Relaxed structures from a DFT study of Co(CH3N(CH2)CH2CH2N(CH3)CH3)Cl2 adsorbed on Al/Co-terminated CoAl(110)

They can include metastable forms and reference structures, such as a clean host or a free molecule. Learned potentials proposed many of the starting structures, and made any amorphous part.

A slab (Al56C6Cl2Co57H15N2, net moment 0.8 μB), relaxed in rev-vdW-DF2 with the first 56 atoms held:
138
Lattice="13.9062 0 0 -4.6354 11.472 0 0 0 25" pbc="T T F"
Al 0 0 6
Al 6.953 0 6
Co 4.635 0.819 6
Co 11.589 0.819 6
Al 2.318 1.639 6
Al 9.271 1.639 6
Co 0 2.458 6
Co 6.953 2.458 6
Al 4.635 3.278 6
Al 11.589 3.278 6
Co 2.318 4.097 6
Co 9.271 4.097 6
Al 0 4.917 6
Al 6.953 4.917 6
Co -2.318 5.736 6
Co 4.635 5.736 6
Al 2.318 6.555 6
Al 9.271 6.555 6
Co 0 7.375 6
Co 6.953 7.375 6
Al -2.318 8.194 6
Al 4.635 8.194 6
Co 2.318 9.014 6
Co 9.271 9.014 6
Al 0 9.833 6
Al 6.953 9.833 6
Co -2.318 10.653 6
Co 4.635 10.653 6
Al 3.477 0 8.007
Al 10.43 0 8.007
Co 1.159 0.819 8.007
Co 8.112 0.819 8.007
Al 5.794 1.639 8.007
Al 12.747 1.639 8.007
Co 3.477 2.458 8.007
Co 10.43 2.458 8.007
Al 1.159 3.278 8.007
Al 8.112 3.278 8.007
Co -1.159 4.097 8.007
Co 5.794 4.097 8.007
Al 3.477 4.917 8.007
Al 10.43 4.917 8.007
Co 1.159 5.736 8.007
Co 8.112 5.736 8.007
Al -1.159 6.555 8.007
Al 5.794 6.555 8.007
Co 3.477 7.375 8.007
Co 10.43 7.375 8.007
Al 1.159 8.194 8.007
Al 8.112 8.194 8.007
Co -1.159 9.014 8.007
Co 5.794 9.014 8.007
Al -3.477 9.833 8.007
Al 3.477 9.833 8.007
Co 1.159 10.653 8.007
Co 8.112 10.653 8.007
Al 6.954 -0.001 10
Al 13.903 0.003 10.016
Co 4.63 0.819 9.984
Co 11.59 0.823 9.991
Al 2.306 1.63 9.998
Al 9.275 1.639 10.011
Co -0.007 2.463 9.986
Co 6.946 2.473 10.012
Al 4.643 3.271 10.028
Al 11.591 3.283 10.007
Co 2.318 4.098 9.993
Co 9.263 4.119 9.999
Al 0.007 4.921 10.04
Co -2.313 5.74 9.992
Co 4.647 5.726 10.022
Al 2.313 6.552 10.005
Al 9.274 6.56 10.031
Co 0 7.361 9.998
Co 6.952 7.363 10.014
Al -2.316 8.197 10.002
Al 4.628 8.194 10.033
Co 2.323 9.007 9.996
Co 9.275 9.018 9.981
Al -0.009 9.84 10.011
Al 6.953 9.839 10.002
Co -2.324 10.653 9.992
Co 4.638 10.652 9.989
Al 6.952 4.918 10.066
Co 1.157 0.825 11.941
Co 8.096 0.818 11.925
Co 3.419 2.432 11.907
Co 10.449 2.469 11.929
Co -1.166 4.088 11.949
Co 10.467 7.406 11.93
Co -1.2 9.019 11.934
Co 5.812 9.048 11.933
Co 1.16 10.682 11.932
Co 8.098 10.659 11.938
Al 3.481 4.894 12.018
Co 8.144 5.729 12.037
Co 1.198 5.79 12.019
Co 3.369 7.39 11.994
Al 8.134 8.225 12.048
Al 1.084 8.279 12.048
Al 10.419 0.025 12.127
Al 5.779 1.611 12.075
Al 12.749 1.629 12.138
Al 8.156 3.242 12.078
Al 1.129 3.275 12.079
Co 5.763 4.109 12.062
Al 10.457 4.92 12.096
Al -1.146 6.552 12.133
Al 5.743 6.61 12.113
Al 3.474 9.848 12.104
Al -3.494 9.858 12.141
Al -1.167 11.46 12.137
C 2.786 6.161 13.665
H 3.024 7.279 13.731
H 1.712 6.128 14.008
H 3.227 3.527 14.265
Cl 5.983 3.479 14.26
Cl 7.887 5.887 14.271
Co 5.66 5.696 14.428
H 5.977 8.923 14.424
N 3.619 5.559 14.796
C 3.101 4.205 15.123
H 3.923 8.288 15.114
H 7.448 8.298 15.223
H 2.026 4.266 15.368
C 6.384 8.519 15.365
N 5.653 7.28 15.726
H 3.659 3.797 15.975
C 3.4 6.393 16.024
C 4.232 7.646 15.952
H 2.327 6.632 16.126
H 6.266 9.27 16.168
H 7.318 6.542 16.801
H 3.688 5.787 16.896
H 4.132 8.238 16.881
C 6.255 6.737 16.975
H 5.772 5.795 17.264
H 6.145 7.473 17.794

A slab (Al56C6Cl2Co57H15N2, net moment 3.6 μB), relaxed in rev-vdW-DF2 with the first 56 atoms held:
138
Lattice="13.9062 0 0 -4.6354 11.472 0 0 0 25" pbc="T T F"
Al 0 0 6
Al 6.953 0 6
Co 4.635 0.819 6
Co 11.589 0.819 6
Al 2.318 1.639 6
Al 9.271 1.639 6
Co 0 2.458 6
Co 6.953 2.458 6
Al 4.635 3.278 6
Al 11.589 3.278 6
Co 2.318 4.097 6
Co 9.271 4.097 6
Al 0 4.917 6
Al 6.953 4.917 6
Co -2.318 5.736 6
Co 4.635 5.736 6
Al 2.318 6.555 6
Al 9.271 6.555 6
Co 0 7.375 6
Co 6.953 7.375 6
Al -2.318 8.194 6
Al 4.635 8.194 6
Co 2.318 9.014 6
Co 9.271 9.014 6
Al 0 9.833 6
Al 6.953 9.833 6
Co -2.318 10.653 6
Co 4.635 10.653 6
Al 3.477 0 8.007
Al 10.43 0 8.007
Co 1.159 0.819 8.007
Co 8.112 0.819 8.007
Al 5.794 1.639 8.007
Al 12.747 1.639 8.007
Co 3.477 2.458 8.007
Co 10.43 2.458 8.007
Al 1.159 3.278 8.007
Al 8.112 3.278 8.007
Co -1.159 4.097 8.007
Co 5.794 4.097 8.007
Al 3.477 4.917 8.007
Al 10.43 4.917 8.007
Co 1.159 5.736 8.007
Co 8.112 5.736 8.007
Al -1.159 6.555 8.007
Al 5.794 6.555 8.007
Co 3.477 7.375 8.007
Co 10.43 7.375 8.007
Al 1.159 8.194 8.007
Al 8.112 8.194 8.007
Co -1.159 9.014 8.007
Co 5.794 9.014 8.007
Al -3.477 9.833 8.007
Al 3.477 9.833 8.007
Co 1.159 10.653 8.007
Co 8.112 10.653 8.007
Al 6.951 0.002 10.013
Al 13.895 0.004 9.99
Co 4.641 0.816 9.994
Co 11.57 0.818 9.98
Al 2.33 1.638 9.99
Al 9.259 1.639 10.011
Co -0.009 2.474 10.023
Co 6.954 2.464 9.994
Al 4.646 3.279 10.01
Al 11.584 3.276 10.026
Co 2.321 4.117 10
Co 9.272 4.104 9.998
Al 6.956 4.921 10.014
Co -2.311 5.724 10.027
Co 4.633 5.742 9.991
Al 2.316 6.556 10.038
Al 9.274 6.559 10.043
Co 0.01 7.364 10.003
Co 6.955 7.371 9.994
Al -2.318 8.198 10.006
Al 4.637 8.197 10.017
Co 2.316 9.017 9.989
Co 9.267 9.001 9.988
Al -0.008 9.835 10.031
Al 6.941 9.828 10.003
Co -2.304 10.648 9.975
Co 4.63 10.653 9.993
Al 0.011 4.912 10.06
Co 1.182 0.828 11.89
Co 8.098 0.822 11.941
Co 3.485 2.452 11.92
Co 10.396 2.451 11.925
Co 5.808 4.106 11.943
Co 3.484 7.395 11.938
Co 5.799 9.022 11.944
Co 8.069 10.641 11.92
Co 1.158 10.671 11.947
Al 12.728 1.568 12.044
Al 1.22 3.259 12.05
Co -1.197 4.102 12.048
Co 8.096 5.736 11.955
Al -1.146 6.556 12.026
Co 10.476 7.457 12.023
Al 1.131 8.25 12.049
Co -1.283 8.962 12.038
Al -3.544 9.932 11.997
Al 10.404 -0.001 12.139
Al 5.792 1.653 12.136
Al 8.103 3.277 12.137
Al 3.521 4.897 12.092
Al 10.405 4.945 12.117
Co 1.178 5.775 12.104
Al 5.791 6.567 12.131
Al 8.107 8.197 12.119
Al 3.48 9.844 12.132
Al -1.161 11.46 12.121
H 10.607 7.761 13.677
C -2.233 8.284 13.697
Cl -0.508 3.041 14.003
Co -0.872 5.452 14.191
H -2.521 9.211 14.246
Cl 1.428 5.681 14.383
H 0.282 8.493 14.495
N -1.529 7.434 14.747
C -0.413 8.234 15.302
H 11.159 3.199 15.446
H 10.228 4.708 15.373
H 10.465 6.808 15.365
H -0.802 9.177 15.732
C -2.52 7.188 15.835
C 10.943 4.134 15.977
H 0.131 7.669 16.066
N -1.711 4.9 16.167
H -2.773 8.143 16.334
H -0.633 3.126 16.587
C -2.001 6.186 16.838
H 10.481 3.9 16.955
C -0.788 4.12 17.019
H 0.181 4.634 17.075
H -1.072 6.545 17.301
H 11.168 6.042 17.653
H -1.207 4.005 18.037

A slab (Al56C6Cl2Co57H15N2), relaxed in rev-vdW-DF2 with the first 56 atoms held:
138
Lattice="13.9062 0 0 -4.6354 11.472 0 0 0 25" pbc="T T F"
Al 0 0 6
Al 6.953 0 6
Co 4.635 0.819 6
Co 11.589 0.819 6
Al 2.318 1.639 6
Al 9.271 1.639 6
Co 0 2.458 6
Co 6.953 2.458 6
Al 4.635 3.278 6
Al 11.589 3.278 6
Co 2.318 4.097 6
Co 9.271 4.097 6
Al 0 4.917 6
Al 6.953 4.917 6
Co -2.318 5.736 6
Co 4.635 5.736 6
Al 2.318 6.555 6
Al 9.271 6.555 6
Co 0 7.375 6
Co 6.953 7.375 6
Al -2.318 8.194 6
Al 4.635 8.194 6
Co 2.318 9.014 6
Co 9.271 9.014 6
Al 0 9.833 6
Al 6.953 9.833 6
Co -2.318 10.653 6
Co 4.635 10.653 6
Al 3.477 0 8.007
Al 10.43 0 8.007
Co 1.159 0.819 8.007
Co 8.112 0.819 8.007
Al 5.794 1.639 8.007
Al 12.747 1.639 8.007
Co 3.477 2.458 8.007
Co 10.43 2.458 8.007
Al 1.159 3.278 8.007
Al 8.112 3.278 8.007
Co -1.159 4.097 8.007
Co 5.794 4.097 8.007
Al 3.477 4.917 8.007
Al 10.43 4.917 8.007
Co 1.159 5.736 8.007
Co 8.112 5.736 8.007
Al -1.159 6.555 8.007
Al 5.794 6.555 8.007
Co 3.477 7.375 8.007
Co 10.43 7.375 8.007
Al 1.159 8.194 8.007
Al 8.112 8.194 8.007
Co -1.159 9.014 8.007
Co 5.794 9.014 8.007
Al -3.477 9.833 8.007
Al 3.477 9.833 8.007
Co 1.159 10.653 8.007
Co 8.112 10.653 8.007
Al 6.96 0.006 10.007
Al 13.903 0 10.007
Co 4.64 0.822 9.986
Co 11.583 0.817 9.988
Al 2.317 1.643 10.007
Al 9.264 1.63 10.006
Co -0.013 2.479 9.997
Co 6.953 2.459 9.991
Al 4.637 3.279 10.014
Al 11.594 3.277 10.034
Co 2.319 4.101 9.992
Co 9.266 4.088 9.978
Al -0.002 4.917 10.044
Al 6.947 4.91 10.009
Co -2.309 5.747 10.019
Co 4.638 5.736 9.989
Al 2.324 6.557 10.004
Al 9.267 6.551 10.018
Co -0.017 7.386 10.016
Co 6.954 7.367 9.989
Al 4.639 8.192 10.008
Co 2.323 9.022 9.977
Co 9.281 8.995 10
Al -0.002 9.837 10.034
Al 6.951 9.83 10.011
Co -2.311 10.64 10.006
Co 4.637 10.648 9.99
Al -2.314 8.194 10.073
Co 1.165 0.818 11.921
Co 8.115 0.816 11.942
Co 10.399 2.42 11.922
Co 3.482 2.465 11.939
Co 5.796 4.094 11.94
Co 1.21 5.739 11.937
Co 8.086 5.709 11.923
Co 3.491 7.376 11.93
Co 5.784 9.002 11.936
Co 8.104 10.647 11.932
Co 1.197 10.679 11.925
Al 10.419 4.877 12.006
Co 10.376 7.353 12.019
Al 1.196 8.204 12.024
Al 3.484 0.04 12.072
Al 5.802 1.65 12.136
Al 12.749 1.609 12.079
Al 1.168 3.264 12.088
Al 8.101 3.262 12.136
Co -1.169 4.077 12.09
Al 3.501 4.915 12.127
Al 5.789 6.549 12.137
Al 8.073 8.204 12.09
Co -1.13 9.02 12.066
Al 3.49 9.835 12.123
Al -3.508 9.857 12.089
Al 5.789 11.451 12.137
Al -1.104 6.52 12.158
C -1.618 4.18 14.07
Cl 10.488 6.933 14.245
H 11.203 4.173 14.261
H 0.848 5.13 14.27
Cl -1.437 9.338 14.315
H 2.016 7.546 14.44
H -1.273 3.208 14.476
Co -1.261 7.148 14.63
H 1.199 9.101 14.811
N -1.09 5.216 15.054
C 1.551 8.15 15.233
C 0.365 5.014 15.26
H 0.567 3.985 15.615
N 0.41 7.405 15.816
H 2.311 8.354 16.011
H 11.015 5.059 16.154
C 0.888 6.041 16.233
C -1.816 4.96 16.333
H 1.989 6.019 16.263
H 12.308 3.935 16.686
H -0.291 9.191 16.709
C -0.051 8.166 17.009
H -1.526 5.677 17.11
H 0.535 5.839 17.254
H -0.951 7.703 17.434
H 0.747 8.186 17.773

A slab (Al56C6Cl2Co57H15N2, net moment 3.6 μB), relaxed in rev-vdW-DF2 with the first 56 atoms held:
138
Lattice="13.9062 0 0 -4.6354 11.472 0 0 0 25" pbc="T T F"
Al 0 0 6
Al 6.953 0 6
Co 4.635 0.819 6
Co 11.589 0.819 6
Al 2.318 1.639 6
Al 9.271 1.639 6
Co 0 2.458 6
Co 6.953 2.458 6
Al 4.635 3.278 6
Al 11.589 3.278 6
Co 2.318 4.097 6
Co 9.271 4.097 6
Al 0 4.917 6
Al 6.953 4.917 6
Co -2.318 5.736 6
Co 4.635 5.736 6
Al 2.318 6.555 6
Al 9.271 6.555 6
Co 0 7.375 6
Co 6.953 7.375 6
Al -2.318 8.194 6
Al 4.635 8.194 6
Co 2.318 9.014 6
Co 9.271 9.014 6
Al 0 9.833 6
Al 6.953 9.833 6
Co -2.318 10.653 6
Co 4.635 10.653 6
Al 3.477 0 8.007
Al 10.43 0 8.007
Co 1.159 0.819 8.007
Co 8.112 0.819 8.007
Al 5.794 1.639 8.007
Al 12.747 1.639 8.007
Co 3.477 2.458 8.007
Co 10.43 2.458 8.007
Al 1.159 3.278 8.007
Al 8.112 3.278 8.007
Co -1.159 4.097 8.007
Co 5.794 4.097 8.007
Al 3.477 4.917 8.007
Al 10.43 4.917 8.007
Co 1.159 5.736 8.007
Co 8.112 5.736 8.007
Al -1.159 6.555 8.007
Al 5.794 6.555 8.007
Co 3.477 7.375 8.007
Co 10.43 7.375 8.007
Al 1.159 8.194 8.007
Al 8.112 8.194 8.007
Co -1.159 9.014 8.007
Co 5.794 9.014 8.007
Al -3.477 9.833 8.007
Al 3.477 9.833 8.007
Co 1.159 10.653 8.007
Co 8.112 10.653 8.007
Al 6.937 0.008 9.997
Co 4.624 0.827 9.993
Co 11.592 0.808 9.993
Al 2.312 1.638 10.014
Al 9.276 1.635 9.993
Co 0.005 2.459 9.993
Co 6.935 2.473 10.001
Al 4.637 3.282 10.044
Al 11.602 3.272 10.002
Co 2.318 4.097 9.989
Co 9.27 4.109 10.025
Al 0.006 4.918 10.007
Co -2.307 5.744 9.978
Co 4.638 5.733 10.014
Al 2.315 6.56 10.031
Al 9.28 6.558 10.019
Co 0 7.373 9.993
Co 6.971 7.365 10.012
Al -2.314 8.203 10.011
Al 4.64 8.204 10.006
Co 2.315 9.003 9.988
Co 9.261 9.012 10
Al -0.009 9.834 10.008
Al 6.942 9.828 10.043
Co -2.323 10.654 9.994
Co 4.642 10.652 9.98
Al 9.265 11.468 10.017
Al 6.957 4.906 10.057
Co 1.149 0.817 11.941
Co 8.112 0.838 11.906
Co 3.452 2.447 11.94
Co 10.455 2.425 11.907
Co -1.133 4.101 11.931
Co 1.139 5.732 11.945
Co 10.444 7.399 11.921
Co -1.158 9.021 11.945
Co 1.123 10.65 11.93
Al 10.513 4.905 12.041
Co 8.141 5.77 12.034
Al 5.813 6.554 12.007
Co 3.532 7.428 12.004
Al 3.405 9.931 12.002
Co 8.1 10.654 11.96
Al 5.793 1.602 12.102
Al 12.755 1.641 12.131
Al 8.124 3.22 12.055
Al 1.154 3.27 12.14
Co 5.771 4.099 12.106
Al 3.436 4.935 12.066
Al -1.158 6.568 12.129
Al 1.155 8.2 12.107
Al 8.072 8.224 12.12
Co 5.65 8.962 12.071
Al -3.479 9.842 12.127
Al -1.178 11.469 12.14
Al 5.78 11.452 12.131
H 3.55 7.68 13.633
C 4.585 8.283 13.681
Cl 8.903 4.735 13.997
Co 6.876 6.113 14.172
H 4.189 9.167 14.233
Cl 5.754 4.079 14.409
N 5.328 7.489 14.754
H 6.669 9.091 14.865
H 3.745 6.107 14.974
H 8.837 8.531 15.001
H 9.789 7.03 15.062
C 4.326 6.793 15.601
C 9.101 7.67 15.63
C 6.059 8.498 15.567
N 7.883 6.913 15.996
H 5.335 9.191 16.041
H 3.645 7.529 16.069
H 4.816 6.195 16.378
H 9.041 5.229 16.548
H 9.613 8.038 16.54
C 6.909 7.836 16.625
C 8.243 5.854 16.963
H 7.367 5.222 17.161
H 7.433 8.602 17.228
H 6.284 7.257 17.319
H 8.599 6.301 17.911
